Relaxed surfaces of ScBr2 (P63/mmc)

Miller indices refer to the conventional cell with roughly a = 3.6 Å, c = 13.6 Å. A slab's termination, or an adsorbate's site, needn't be the most stable one. Unless it was free, the lattice is the bulk crystal's, which may come from another functional.

A (0001) slab (4 Br and 2 Sc atoms), relaxed in r2SCAN+D4:
6
Lattice="3.6578 0 0 -1.8289 3.1678 0 0 0 25.2358" pbc="T T F"
Br 1.829 1.056 7.45
Sc 0 2.112 9.201
Br 1.829 1.056 10.952
Br 0 2.112 14.284
Sc 1.829 1.056 16.035
Br 0 2.112 17.786
